Relaxed crystal structures

Ba2CoTeO6 (P-3m1), relaxed in r2SCAN:
{"group": "P-3m1", "cell": {"a": 5.807, "c": 14.274}, "sites": [["Ba", "2c", 0, 0, 0.2488], ["Ba", "2d", "1/3", "2/3", 0.0884], ["Ba", "2d", "1/3", "2/3", 0.4001], ["Co", "1a", 0, 0, 0], ["Co", "2d", "1/3", "2/3", 0.6486], ["Te", "1b", 0, 0, 0.5], ["Te", "2d", "1/3", "2/3", 0.8401], ["O", "6i", 0.1566, 0.8434, 0.5788], ["O", "6i", 0.1741, 0.8259, 0.9159], ["O", "6i", 0.4852, 0.5148, 0.7559]]}

Ba2CrNbO6 (P63/mmc), relaxed in r2SCAN:
{"group": "P6_3/mmc", "cell": {"a": 5.746, "c": 18.808}, "sites": [["Ba", "2a", 0, 0, 0], ["Ba", "2c", "1/3", "2/3", 0.25], ["Ba", "4f", "1/3", "2/3", 0.6406], ["Cr", "4e", 0, 0, 0.1834], ["Nb", "4f", "1/3", "2/3", 0.0646], ["O", "6g", 0.5, 0, 0], ["O", "6h", 0.8496, 0.6992, 0.25], ["O", "12k", 0.1693, 0.3386, 0.1215]]}

Ba2CrTaO6 (P63/mmc), relaxed in r2SCAN:
{"group": "P6_3/mmc", "cell": {"a": 5.746, "c": 18.819}, "sites": [["Ba", "2a", 0, 0, 0], ["Ba", "2c", "1/3", "2/3", 0.25], ["Ba", "4f", "1/3", "2/3", 0.6414], ["Cr", "4e", 0, 0, 0.1833], ["Ta", "4f", "1/3", "2/3", 0.0642], ["O", "6g", 0.5, 0, 0], ["O", "6h", 0.8496, 0.6992, 0.25], ["O", "12k", 0.1697, 0.3394, 0.1211]]}

Ba2CoTeO6 (C2/m), relaxed in HSE06:
{"group": "C2/m", "cell": {"a": 10.09, "b": 5.799, "c": 14.267, "beta": 90.37}, "sites": [["Ba", "4i", 0.0008, 0, 0.7513], ["Ba", "4i", 0.3282, 0, 0.3986], ["Ba", "4i", 0.3336, 0, 0.0886], ["Co", "2a", 0, 0, 0], ["Co", "4i", 0.3383, 0, 0.6482], ["Te", "2c", 0, 0, 0.5], ["Te", "4i", 0.3326, 0, 0.8402], ["O", "4i", 0.1656, 0, 0.5673], ["O", "4i", 0.1732, 0, 0.9127], ["O", "4i", 0.4849, 0, 0.7597], ["O", "8j", 0.0661, 0.233, 0.4169], ["O", "8j", 0.0909, 0.2622, 0.0834], ["O", "8j", 0.2411, 0.2734, 0.2451]]}
